Relaxed surfaces of GeMn5Co6 (P-3m1)

Miller indices refer to the conventional cell with roughly a = 4.1 Å, c = 9.9 Å. A slab's termination, or an adsorbate's site, needn't be the most stable one. Unless it was free, the lattice is the bulk crystal's, which may come from another functional.

A (0001) slab (24 Co, 4 Ge and 20 Mn atoms, net moment 90.6 μB), relaxed in r2SCAN with the first 26 atoms held:
48
Lattice="4.0138 0 0 0 6.9521 0 0 0 34.013" pbc="T T F"
Co 0 2.317 12.071
Co 2.007 5.793 12.071
Mn 2.007 1.159 12.877
Mn 0 4.635 12.877
Co 0 0 13.711
Co 2.007 3.476 13.711
Mn 0 2.317 14.529
Mn 2.007 5.793 14.529
Co 2.007 1.159 15.341
Co 0 4.635 15.341
Ge 0 0 16.174
Ge 2.007 3.476 16.174
Co 0 2.317 17.007
Co 2.007 5.793 17.007
Mn 2.007 1.159 17.819
Mn 0 4.635 17.819
Co 0 0 18.636
Co 2.007 3.476 18.636
Mn 0 2.317 19.471
Mn 2.007 5.793 19.471
Co 2.007 1.159 20.277
Co 0 4.635 20.277
Mn 0 0 21.107
Mn 2.007 3.476 21.107
Co 0 2.317 21.937
Co 2.007 5.793 21.937
Co 2.007 5.787 7.202
Mn 2.007 1.186 7.927
Mn 0 4.628 7.972
Co 0 6.935 8.704
Co 2.007 3.511 8.773
Mn 0 2.308 9.631
Mn 2.007 5.808 9.576
Co 2.007 1.163 10.406
Co 0 4.632 10.429
Mn 2.007 3.48 11.239
Mn 0 6.947 11.226
Mn 2.007 1.15 22.763
Mn 0 4.644 22.762
Co 2.007 3.487 23.587
Co 0 6.94 23.586
Mn 0 2.305 24.319
Mn 2.007 5.805 24.499
Co 2.007 1.224 25.342
Co 0 4.588 25.303
Ge 2.007 3.567 26.042
Ge 0 6.9 25.973
Co 0 2.311 26.684

A (0001) slab (12 Co, 2 Ge and 10 Mn atoms, net moment 45.7 μB), relaxed in r2SCAN with the first 12 atoms held:
24
Lattice="4.0138 0 0 -2.0069 3.476 0 0 0 33.1804" pbc="T T F"
Mn 0 0 12.073
Co 0 2.317 12.903
Mn 2.007 1.159 13.71
Co 0 0 14.544
Mn 0 2.317 15.362
Co 2.007 1.159 16.174
Ge 0 0 17.007
Co 0 2.317 17.839
Mn 2.007 1.159 18.651
Co 0 0 19.469
Mn 0 2.317 20.303
Co 2.007 1.159 21.11
Ge 0 0 7.244
Co 0 2.317 7.85
Mn 2.007 1.159 8.735
Co 0 0 9.604
Mn 0 2.317 10.42
Co 2.007 1.159 11.231
Mn 0 0 21.949
Co 0 2.317 22.756
Mn 2.007 1.159 23.576
Co 0 0 24.555
Mn 0 2.317 25.184
Co 2.007 1.159 25.925

A (01-14) slab (36 Co, 6 Ge and 30 Mn atoms, net moment 145.8 μB), relaxed in r2SCAN:
72
Lattice="4.0138 0 0 0 17.0492 0 0 0 24.3551" pbc="T T F"
Co 0 7.09 7.047
Co 0 1.371 7.084
Co 0 4.226 7.061
Co 0 9.993 7.052
Co 0 12.891 7.11
Co 0 15.574 7.13
Mn 2.007 2.805 7.168
Mn 2.007 5.655 7.184
Mn 2.007 8.537 7.174
Mn 2.007 11.453 7.168
Ge 2.007 14.232 7.218
Mn 2.007 16.986 7.189
Mn 0 2.818 9.122
Mn 0 5.673 9.11
Co 2.007 7.09 9.145
Mn 0 8.527 9.105
Co 2.007 9.965 9.13
Mn 0 11.378 9.119
Co 2.007 1.392 9.161
Co 2.007 4.234 9.156
Co 2.007 12.823 9.179
Mn 0 14.218 9.184
Co 2.007 15.624 9.208
Ge 0 17.04 9.193
Co 0 4.253 11.149
Co 0 7.086 11.146
Mn 2.007 8.522 11.138
Co 0 1.41 11.195
Ge 2.007 2.829 11.191
Mn 2.007 5.668 11.162
Co 0 9.939 11.153
Mn 2.007 11.36 11.16
Co 0 12.787 11.165
Mn 2.007 14.199 11.214
Co 0 15.629 11.192
Mn 2.007 17.047 11.214
Mn 0 8.506 13.141
Mn 0 11.354 13.141
Co 2.007 1.418 13.209
Mn 0 2.836 13.193
Co 2.007 4.252 13.207
Ge 0 5.675 13.164
Co 2.007 7.094 13.16
Co 2.007 9.925 13.163
Co 2.007 12.766 13.19
Mn 0 14.194 13.195
Co 2.007 15.615 13.202
Mn 0 17.032 13.217
Co 0 9.93 15.147
Co 0 1.414 15.21
Mn 2.007 2.831 15.245
Co 0 4.271 15.199
Mn 2.007 5.686 15.234
Co 0 7.112 15.194
Ge 2.007 8.514 15.162
Mn 2.007 11.336 15.171
Co 0 12.73 15.176
Mn 2.007 14.176 15.236
Co 0 15.588 15.225
Mn 2.007 17.026 15.25
Ge 0 11.321 17.137
Mn 0 2.849 17.171
Mn 0 5.699 17.187
Mn 0 8.567 17.166
Co 2.007 9.98 17.225
Co 2.007 12.663 17.245
Mn 0 14.1 17.187
Mn 0 17.016 17.181
Co 2.007 1.414 17.308
Co 2.007 4.278 17.294
Co 2.007 7.133 17.271
Co 2.007 15.561 17.303

A (11-20) slab (36 Co, 6 Ge and 30 Mn atoms, net moment 146.1 μB), relaxed in r2SCAN:
72
Lattice="6.9521 0 0 0 9.8665 0 0 0 24.3145" pbc="T T F"
Co 1.166 4.088 7.037
Co 5.786 5.778 7.037
Co 5.746 0.825 7.085
Co 3.476 2.412 7.071
Co 3.476 7.454 7.071
Co 1.206 9.042 7.085
Ge 3.476 0 7.218
Mn 1.15 1.613 7.169
Mn 5.795 3.294 7.164
Mn 3.476 4.933 7.154
Mn 1.157 6.573 7.164
Mn 5.803 8.253 7.169
Mn 4.627 1.655 9.136
Co 6.948 2.455 9.143
Mn 2.312 3.296 9.107
Co 4.632 4.106 9.133
Mn 0 4.933 9.103
Co 2.32 5.76 9.133
Mn 4.64 6.57 9.107
Co 0.004 7.411 9.143
Mn 2.325 8.211 9.136
Ge 0 0 9.159
Co 2.311 0.823 9.164
Co 4.641 9.043 9.164
Co 3.471 2.465 11.149
Co 1.159 4.103 11.146
Co 5.793 5.764 11.146
Co 3.481 7.401 11.149
Ge 3.476 0 11.172
Co 5.79 0.834 11.152
Mn 1.154 1.653 11.162
Mn 5.791 3.302 11.156
Mn 3.476 4.933 11.156
Mn 1.161 6.565 11.156
Mn 5.798 8.213 11.162
Co 1.162 9.033 11.152
Ge 0 0 13.143
Co 2.314 0.834 13.163
Mn 4.63 1.653 13.153
Co 6.947 2.465 13.165
Mn 2.315 3.302 13.158
Co 4.635 4.103 13.168
Mn 0 4.933 13.158
Co 2.317 5.764 13.168
Mn 4.637 6.565 13.158
Co 0.005 7.401 13.165
Mn 2.322 8.213 13.153
Co 4.638 9.033 13.163
Ge 3.476 0 15.155
Co 5.787 0.823 15.15
Mn 1.151 1.655 15.178
Co 3.472 2.455 15.172
Mn 5.788 3.296 15.207
Co 1.156 4.106 15.181
Mn 3.476 4.933 15.212
Co 5.796 5.76 15.181
Mn 1.164 6.57 15.207
Co 3.48 7.411 15.172
Mn 5.801 8.211 15.178
Co 1.165 9.043 15.15
Ge 0 0 17.096
Mn 4.626 1.613 17.146
Mn 2.327 8.253 17.146
Co 2.27 0.825 17.229
Co 0 2.412 17.244
Mn 2.319 3.294 17.151
Mn 0 4.933 17.161
Mn 4.633 6.573 17.151
Co 0 7.454 17.244
Co 4.682 9.042 17.229
Co 4.642 4.088 17.278
Co 2.31 5.778 17.278

A (01-13) slab (30 Co, 5 Ge and 25 Mn atoms, net moment 121.3 μB), relaxed in r2SCAN with the first 22 atoms held:
60
Lattice="4.0138 0 0 -2.0069 14.356 0 0 0 26.0317" pbc="T T F"
Co 2.007 1.414 10.915
Mn 0 2.814 11.121
Co 2.007 4.217 11.324
Mn 0 5.632 11.514
Co 2.007 7.028 11.725
Mn 0 8.44 11.918
Co 2.007 9.853 12.111
Mn 0 11.249 12.322
Co 2.007 12.664 12.512
Mn 0 14.067 12.715
Co 0 1.111 12.921
Ge 2.007 2.525 13.112
Co 0 3.939 13.304
Mn 2.007 5.339 13.51
Co 0 6.742 13.713
Mn 2.007 8.157 13.903
Co 0 9.553 14.114
Mn 2.007 10.965 14.307
Co 0 12.378 14.5
Mn 2.007 13.773 14.711
Co 2.007 0.833 14.901
Mn 0 2.236 15.104
Mn 0 3.276 7.158
Co 2.007 4.821 7.26
Mn 0 6.182 7.566
Co 2.007 7.64 7.656
Mn 0 9.075 7.962
Co 2.007 10.518 8.095
Ge 0 11.842 8.391
Co 2.007 13.198 8.502
Mn 2.007 0.27 8.706
Co 0 1.633 8.953
Mn 2.007 3.113 9.136
Co 0 4.482 9.314
Mn 2.007 5.921 9.492
Co 0 7.335 9.712
Mn 2.007 8.737 9.891
Co 0 10.163 10.133
Mn 2.007 11.547 10.331
Co 0 12.949 10.532
Ge 2.007 14.339 10.756
Co 2.007 3.654 15.314
Ge 0 5.054 15.498
Co 2.007 6.46 15.687
Mn 0 7.858 15.898
Co 2.007 9.245 16.089
Mn 0 10.671 16.332
Co 2.007 12.074 16.508
Mn 0 13.494 16.722
Co 0 0.613 16.998
Mn 2.007 1.934 17.043
Co 0 3.335 17.319
Mn 2.007 4.793 17.486
Co 0 6.218 17.74
Ge 2.007 7.569 17.832
Co 0 8.897 18.127
Mn 2.007 10.336 18.26
Co 0 11.777 18.548
Mn 2.007 13.22 18.665
Co 2.007 0.26 18.81

A (10-12) slab (24 Co, 4 Ge and 20 Mn atoms, net moment 98.3 μB), relaxed in r2SCAN with the first 24 atoms held:
48
Lattice="4.0138 0 0 0 12.0698 0 0 0 24.2359" pbc="T T F"
Co 2.007 0.017 9.983
Co 0 2.042 9.992
Co 2.007 4.05 9.99
Co 0 6.05 9.982
Co 2.007 8.079 9.994
Co 0 10.078 9.985
Mn 0 0.028 11.408
Mn 2.007 2.034 11.404
Mn 0 4.051 11.408
Ge 2.007 6.063 11.408
Mn 0 8.075 11.408
Mn 2.007 10.093 11.413
Co 2.007 0.04 12.834
Co 0 2.048 12.831
Co 2.007 4.048 12.823
Co 0 6.077 12.835
Co 2.007 8.076 12.827
Co 0 10.085 12.824
Mn 0 0.031 14.245
Mn 2.007 2.049 14.25
Ge 0 4.061 14.25
Mn 2.007 6.073 14.25
Mn 2.007 10.096 14.25
Mn 0 8.091 14.254
Co 0 2.032 6.951
Co 2.007 4.221 6.993
Co 0 5.943 7.041
Co 2.007 8.061 7.027
Co 0 10.203 7.038
Co 2.007 11.918 6.997
Mn 0 0.044 8.548
Mn 2.007 2.037 8.537
Mn 0 4.017 8.542
Mn 2.007 6.056 8.574
Ge 0 8.067 8.589
Mn 2.007 10.076 8.575
Co 2.007 0.048 15.701
Co 0 2.057 15.672
Co 2.007 4.067 15.711
Co 0 6.057 15.704
Co 2.007 8.078 15.684
Co 0 10.115 15.711
Ge 2.007 2.047 16.979
Mn 0 0.076 17.126
Mn 0 4.041 17.141
Mn 2.007 6.1 17.137
Mn 0 8.084 17.108
Mn 2.007 10.073 17.132

A (11-21) slab (36 Co, 6 Ge and 30 Mn atoms, net moment 146.7 μB), relaxed in r2SCAN with the first 26 atoms held:
72
Lattice="6.9521 0 0 3.476 10.0686 0 0 0 25.9138" pbc="T T F"
Co 8.111 8.453 10.907
Ge 3.476 9.269 11.073
Co 2.317 0.016 11.239
Mn 4.635 0.812 11.401
Co 6.952 1.613 11.564
Mn 2.317 2.431 11.73
Co 4.635 3.221 11.891
Mn 6.952 4.034 12.057
Co 2.317 4.848 12.222
Mn 4.635 5.638 12.383
Co 6.952 6.455 12.549
Mn 9.269 7.257 12.712
Co 4.635 8.053 12.874
Ge 6.952 8.868 13.04
Co 9.269 9.684 13.206
Mn 1.159 0.412 13.368
Co 3.476 1.213 13.531
Mn 5.793 2.031 13.697
Co 1.159 2.821 13.858
Mn 3.476 3.634 14.023
Co 5.793 4.448 14.189
Mn 8.111 5.238 14.349
Co 3.476 6.055 14.516
Mn 5.793 6.857 14.679
Co 8.111 7.653 14.841
Ge 3.476 8.468 15.006
Ge 10.341 10.034 7.255
Co 2.2 0.645 7.37
Mn 4.616 1.462 7.461
Co 6.919 2.325 7.567
Mn 2.305 3.147 7.779
Co 4.627 3.972 7.843
Mn 6.943 4.82 8.127
Co 2.316 5.643 8.19
Mn 4.628 6.437 8.438
Co 6.943 7.31 8.569
Mn 9.28 8.068 8.764
Co 4.686 8.873 8.887
Ge 6.935 9.669 9.173
Co 5.768 0.393 9.309
Mn 1.135 1.223 9.447
Co 3.471 1.99 9.582
Mn 5.778 2.834 9.722
Co 8.107 3.619 9.901
Mn 3.474 4.434 10.032
Co 5.792 5.244 10.238
Mn 8.118 6.041 10.368
Co 3.478 6.858 10.565
Mn 5.801 7.645 10.732
Co 5.783 9.287 15.172
Mn 4.628 0.017 15.363
Co 6.95 0.811 15.518
Mn 2.317 1.629 15.721
Co 4.641 2.425 15.85
Mn 6.957 3.236 16.052
Co 2.327 4.044 16.171
Mn 4.659 4.85 16.36
Co 6.97 5.686 16.496
Mn 2.339 6.43 16.549
Co 4.597 7.279 16.852
Ge 6.923 8.08 16.924
Co 9.245 8.78 17.207
Mn 4.629 9.673 17.322
Co 3.488 0.37 17.536
Mn 5.808 1.224 17.646
Co 1.176 2.042 17.9
Mn 3.504 2.894 17.973
Co 5.824 3.72 18.247
Mn 8.169 4.535 18.303
Co 3.513 5.491 18.44
Mn 5.9 6.223 18.618
Co 8.507 7.067 18.669

A (01-12) slab (24 Co, 4 Ge and 20 Mn atoms, net moment 97.8 μB), relaxed in r2SCAN with the first 20 atoms held:
48
Lattice="4.0138 0 0 0 12.0698 0 0 0 26.1174" pbc="T T F"
Mn 0 5.365 10.92
Mn 2.007 11.393 10.924
Co 0 0.654 11.404
Co 2.007 6.691 11.402
Ge 2.007 2.002 11.871
Mn 0 8.037 11.871
Co 0 3.35 12.339
Co 2.007 9.383 12.34
Mn 2.007 4.681 12.818
Mn 0 10.71 12.823
Co 0 6.017 13.294
Co 2.007 12.059 13.29
Mn 0 1.325 13.766
Mn 2.007 7.367 13.761
Co 2.007 2.656 14.245
Co 0 8.693 14.244
Ge 0 4.004 14.713
Mn 2.007 10.039 14.713
Co 2.007 5.352 15.18
Co 0 11.385 15.182
Mn 0 6.702 7.125
Co 2.007 8.164 7.551
Mn 2.007 3.358 8.026
Mn 0 9.454 8.108
Co 2.007 10.825 8.539
Co 0 4.693 8.555
Mn 2.007 6.059 9.051
Ge 0 12.055 9.066
Co 2.007 1.271 9.437
Co 0 7.39 9.472
Mn 0 2.672 9.95
Mn 2.007 8.736 9.946
Co 2.007 4.001 10.422
Co 0 10.073 10.465
Mn 2.007 0.651 15.697
Mn 0 6.67 15.655
Co 2.007 7.983 16.128
Co 0 2.045 16.178
Mn 2.007 3.339 16.565
Mn 0 9.332 16.616
Co 0 4.683 17.129
Co 2.007 10.69 17.282
Mn 0 0.068 17.485
Ge 2.007 5.965 17.505
Co 2.007 1.353 17.966
Co 0 7.23 18.015
Mn 2.007 8.556 18.512
Co 0 10.045 18.865

A (10-13) slab (30 Co, 5 Ge and 25 Mn atoms, net moment 122.4 μB), relaxed in r2SCAN with the first 24 atoms held:
60
Lattice="4.0138 0 0 2.0069 14.356 0 0 0 26.8145" pbc="T T F"
Mn 2.007 4.809 11.121
Co 4.014 12.968 11.315
Ge 4.014 6.781 11.52
Co 4.014 0.594 11.725
Mn 2.007 8.753 11.918
Co 2.007 2.564 12.12
Mn 4.014 10.73 12.322
Co 4.014 4.525 12.507
Mn 2.007 12.697 12.714
Co 2.007 6.512 12.921
Mn 2.007 0.307 13.107
Co 4.014 8.473 13.308
Mn 4.014 2.284 13.51
Co 2.007 10.443 13.704
Ge 2.007 4.256 13.909
Co 4.014 12.425 14.114
Mn 4.014 6.228 14.307
Co 4.014 0.039 14.509
Mn 2.007 8.205 14.711
Co 2.007 2 14.896
Mn 4.014 10.172 15.103
Co 4.014 3.987 15.31
Mn 2.007 12.138 15.496
Co 2.007 5.948 15.697
Mn 2.007 13.895 7.102
Mn 2.007 1.451 7.524
Mn 4.014 3.412 7.916
Co 2.007 11.582 8.122
Mn 2.007 5.361 8.29
Co 4.014 13.442 8.455
Mn 4.014 7.379 8.679
Co 4.014 1.153 8.904
Ge 2.007 9.332 9.2
Co 2.007 3.128 9.317
Mn 4.014 11.259 9.538
Co 4.014 5.117 9.698
Mn 2.007 13.243 9.89
Co 2.007 7.086 10.073
Mn 2.007 0.85 10.313
Co 4.014 9.025 10.534
Mn 4.014 2.834 10.713
Co 2.007 10.993 10.939
Mn 4.014 14.115 15.942
Co 4.014 7.898 16.073
Ge 4.014 1.746 16.277
Co 2.007 9.887 16.491
Mn 2.007 3.696 16.688
Co 4.014 11.843 16.903
Mn 4.014 5.685 17.119
Co 2.007 13.954 17.425
Mn 2.007 7.615 17.501
Mn 4.014 9.538 17.847
Co 2.007 1.446 17.924
Co 4.014 3.501 18.191
Mn 2.007 11.593 18.308
Co 2.007 5.171 18.606
Ge 4.014 13.416 18.696
Co 4.014 7.31 19.062
Co 2.007 9.37 19.35
Co 4.014 10.963 19.683
